Relaxed structures: P63mc BeO(10-10) on Fm-3m CaTe(100)

5 cells of BeO(10-10) on 3 of CaTe(100), with [0001] along [011]; the film is strained by +3.0% and +0.4% in the plane and −0.5% along its normal. The learned potential PET-MAD placed the film on the substrate, for up to three pairs of terminations. DFT then relaxed up to 6 Å on each side of the interface, with the rest of the substrate held and the rest of the film rigid, and the same atoms of each slab alone.

The interface (70 Be, 18 Ca, 70 O and 18 Te atoms), relaxed in r2SCAN+rVV10:
176
Lattice="4.497 0 0 0 13.491 0 0 0 46.08" pbc="T T F"
Te 0.003 -0.001 6.59
Te 0.003 4.496 6.59
Te 0.003 8.993 6.59
Ca 2.253 2.248 6.754
Ca 2.253 6.745 6.754
Ca 2.253 11.242 6.754
Ca 0.007 0.003 9.795
Te 2.251 2.25 9.847
Ca 0.007 4.5 9.795
Te 2.251 6.747 9.847
Ca 0.007 8.997 9.795
Te 2.251 11.244 9.847
Te 0 0 13
Ca 2.248 2.248 13
Te 0 4.497 13
Ca 2.248 6.745 13
Te 0 8.994 13
Ca 2.248 11.242 13
Ca 0 0 16.18
Te 2.248 2.248 16.18
Ca 0 4.497 16.18
Te 2.248 6.745 16.18
Ca 0 8.994 16.18
Te 2.248 11.242 16.18
Ca 2.242 2.223 19.329
Ca 2.24 6.75 19.311
Ca 2.242 11.273 19.332
Te 4.493 0.003 19.402
Te 4.492 4.491 19.353
Te 4.492 9.007 19.357
Te 2.284 6.751 22.436
Te 2.274 2.25 22.474
Ca 0.009 4.5 22.549
Te 2.273 11.255 22.479
Ca 0.008 9.002 22.561
Ca 4.489 0.01 22.786
O 0.218 4.091 24.915
O 0.217 9.467 24.918
O 0.205 1.347 24.967
Be 1.776 1.414 25.017
O 0.205 6.782 25.028
Be 1.763 6.779 24.989
Be 1.776 12.144 25.023
O 0.205 12.213 24.964
Be 1.754 4.068 25.17
Be 1.756 9.495 25.164
O 2.427 0.034 25.619
Be 4.128 2.713 25.607
Be 4.128 10.845 25.608
Be 4.132 0.035 25.694
O 2.425 2.736 25.708
O 2.425 5.417 25.663
Be 4.128 5.452 25.651
O 2.425 8.144 25.66
Be 4.128 8.11 25.655
O 2.426 10.825 25.711
Be 1.855 0.035 27.24
O 0.177 2.733 27.235
O 0.177 10.827 27.235
O 0.176 0.035 27.263
Be 1.857 2.725 27.276
O 0.176 5.42 27.255
Be 1.854 5.437 27.26
O 0.176 8.14 27.256
Be 1.854 8.125 27.258
Be 1.856 10.835 27.277
O 2.423 1.377 28
Be 4.121 1.388 28.004
O 2.421 4.082 28.007
Be 4.119 4.077 28.003
O 2.423 6.781 27.998
Be 4.124 6.78 28.002
O 2.421 9.478 28.007
Be 4.12 9.482 28.003
O 2.423 12.184 28.001
Be 4.121 12.172 28.005
O 0.173 1.383 29.556
Be 1.863 1.385 29.554
O 0.173 4.081 29.556
Be 1.863 4.084 29.554
O 0.173 6.779 29.556
Be 1.863 6.782 29.554
O 0.173 9.477 29.556
Be 1.863 9.48 29.554
O 0.173 12.175 29.556
Be 1.863 12.178 29.554
O 2.422 0.034 30.323
Be 4.112 0.036 30.325
O 2.422 2.732 30.323
Be 4.112 2.734 30.325
O 2.422 5.431 30.323
Be 4.112 5.432 30.325
O 2.422 8.129 30.323
Be 4.112 8.13 30.325
O 2.422 10.827 30.323
Be 4.112 10.829 30.325
O 0.173 0.034 31.874
Be 1.863 0.036 31.871
O 0.173 2.732 31.874
Be 1.863 2.734 31.871
O 0.173 5.43 31.874
Be 1.863 5.433 31.871
O 0.173 8.128 31.874
Be 1.863 8.131 31.871
O 0.173 10.826 31.874
Be 1.863 10.829 31.871
O 2.422 1.383 32.64
Be 4.112 1.385 32.642
O 2.422 4.081 32.64
Be 4.112 4.083 32.642
O 2.422 6.779 32.64
Be 4.112 6.781 32.642
O 2.422 9.478 32.64
Be 4.112 9.48 32.642
O 2.422 12.176 32.64
Be 4.112 12.178 32.642
O 0.173 1.383 34.191
Be 1.863 1.385 34.188
O 0.173 4.081 34.191
Be 1.863 4.084 34.188
O 0.173 6.779 34.191
Be 1.863 6.782 34.188
O 0.173 9.477 34.191
Be 1.863 9.48 34.188
O 0.173 12.175 34.191
Be 1.863 12.178 34.188
O 2.422 0.034 34.957
Be 4.112 0.036 34.959
O 2.422 2.732 34.957
Be 4.112 2.734 34.959
O 2.422 5.43 34.957
Be 4.112 5.432 34.959
O 2.422 8.129 34.957
Be 4.112 8.13 34.959
O 2.422 10.827 34.957
Be 4.112 10.829 34.959
O 0.177 0.035 36.513
Be 1.879 0.035 36.513
O 0.177 2.733 36.513
Be 1.879 2.734 36.513
O 0.177 5.432 36.513
Be 1.879 5.432 36.513
O 0.177 8.13 36.513
Be 1.879 8.13 36.513
O 0.177 10.828 36.513
Be 1.879 10.828 36.513
Be 4.097 1.385 37.229
Be 4.097 4.083 37.229
Be 4.097 6.781 37.229
Be 4.097 9.479 37.229
Be 4.097 12.178 37.229
O 2.432 1.385 37.253
O 2.432 4.083 37.253
O 2.432 6.781 37.253
O 2.432 9.479 37.253
O 2.432 12.177 37.253
O 0.18 1.385 38.861
Be 1.887 1.384 38.909
O 0.18 4.083 38.861
Be 1.887 4.083 38.909
O 0.18 6.782 38.861
Be 1.887 6.781 38.909
O 0.18 9.48 38.861
Be 1.887 9.479 38.909
O 0.18 12.178 38.861
Be 1.887 12.177 38.909
Be 3.963 0.037 39.311
Be 3.963 2.735 39.311
Be 3.963 5.433 39.311
Be 3.963 8.131 39.311
Be 3.963 10.829 39.311
O 2.467 0.035 39.519
O 2.467 2.733 39.519
O 2.467 5.431 39.519
O 2.467 8.129 39.519
O 2.467 10.828 39.519

The strained slab of P63mc BeO(10-10) alone (70 Be and 70 O atoms), relaxed in r2SCAN+rVV10:
140
Lattice="4.497 0 0 0 13.491 0 0 0 28" pbc="T T F"
O 0.214 1.386 6.731
O 0.214 4.085 6.731
O 0.214 6.783 6.731
O 0.214 9.481 6.731
O 0.214 12.179 6.731
Be 1.708 1.386 6.929
Be 1.709 4.085 6.929
Be 1.709 6.783 6.929
Be 1.708 9.481 6.929
Be 1.708 12.179 6.929
Be 4.13 0.037 7.333
Be 4.13 2.736 7.333
Be 4.13 5.434 7.333
Be 4.13 8.132 7.333
Be 4.13 10.83 7.333
O 2.419 0.037 7.385
O 2.419 2.735 7.385
O 2.419 5.434 7.385
O 2.419 8.132 7.385
O 2.419 10.83 7.385
O 0.179 0.037 9.002
Be 1.845 0.037 9.02
O 0.179 2.735 9.002
Be 1.845 2.736 9.02
O 0.179 5.433 9.002
Be 1.845 5.434 9.02
O 0.179 8.131 9.002
Be 1.845 8.132 9.02
O 0.179 10.83 9.002
Be 1.845 10.83 9.02
O 2.42 1.386 9.74
Be 4.126 1.386 9.739
O 2.42 4.085 9.74
Be 4.126 4.084 9.739
O 2.42 6.783 9.74
Be 4.126 6.782 9.739
O 2.42 9.481 9.74
Be 4.126 9.48 9.739
O 2.42 12.179 9.74
Be 4.126 12.179 9.739
O 0.172 1.385 11.299
Be 1.862 1.387 11.297
O 0.172 4.083 11.299
Be 1.862 4.086 11.297
O 0.172 6.781 11.299
Be 1.862 6.784 11.297
O 0.172 9.479 11.299
Be 1.862 9.482 11.297
O 0.172 12.177 11.299
Be 1.862 12.18 11.297
O 2.42 0.036 12.066
Be 4.11 0.038 12.068
O 2.42 2.734 12.066
Be 4.11 2.736 12.068
O 2.42 5.433 12.066
Be 4.11 5.434 12.068
O 2.42 8.131 12.066
Be 4.11 8.133 12.068
O 2.42 10.829 12.066
Be 4.11 10.831 12.068
O 0.172 0.035 13.616
Be 1.862 0.038 13.614
O 0.172 2.734 13.616
Be 1.862 2.736 13.614
O 0.172 5.432 13.616
Be 1.862 5.435 13.614
O 0.172 8.13 13.616
Be 1.862 8.133 13.614
O 0.172 10.828 13.616
Be 1.862 10.831 13.614
O 2.42 1.385 14.383
Be 4.11 1.387 14.385
O 2.42 4.083 14.383
Be 4.11 4.085 14.385
O 2.42 6.781 14.383
Be 4.11 6.783 14.385
O 2.42 9.48 14.383
Be 4.11 9.482 14.385
O 2.42 12.178 14.383
Be 4.11 12.18 14.385
O 0.172 1.385 15.934
Be 1.862 1.387 15.931
O 0.172 4.083 15.934
Be 1.862 4.086 15.931
O 0.172 6.781 15.934
Be 1.862 6.784 15.931
O 0.172 9.479 15.934
Be 1.862 9.482 15.931
O 0.172 12.177 15.934
Be 1.862 12.18 15.931
O 2.42 0.036 16.7
Be 4.11 0.038 16.702
O 2.42 2.734 16.7
Be 4.11 2.736 16.702
O 2.42 5.432 16.7
Be 4.11 5.434 16.702
O 2.42 8.131 16.7
Be 4.11 8.133 16.702
O 2.42 10.829 16.7
Be 4.11 10.831 16.702
O 0.176 0.037 18.255
Be 1.877 0.037 18.256
O 0.176 2.735 18.255
Be 1.877 2.736 18.256
O 0.176 5.434 18.255
Be 1.877 5.434 18.256
O 0.176 8.132 18.255
Be 1.877 8.132 18.256
O 0.176 10.83 18.255
Be 1.877 10.83 18.256
O 2.43 1.387 18.996
Be 4.096 1.387 18.972
O 2.43 4.085 18.996
Be 4.096 4.085 18.972
O 2.43 6.783 18.996
Be 4.096 6.783 18.972
O 2.43 9.481 18.996
Be 4.096 9.481 18.972
O 2.43 12.179 18.996
Be 4.096 12.18 18.972
O 0.178 1.387 20.604
O 0.178 4.085 20.604
O 0.178 6.784 20.604
O 0.178 9.482 20.604
O 0.178 12.18 20.604
Be 1.885 1.386 20.652
Be 1.885 4.085 20.652
Be 1.885 6.783 20.652
Be 1.885 9.481 20.652
Be 1.885 12.179 20.652
Be 3.962 0.039 21.054
Be 3.962 2.737 21.054
Be 3.962 5.435 21.054
Be 3.962 8.133 21.054
Be 3.962 10.831 21.054
O 2.465 0.037 21.262
O 2.465 2.735 21.262
O 2.465 5.433 21.262
O 2.465 8.132 21.262
O 2.465 10.83 21.262
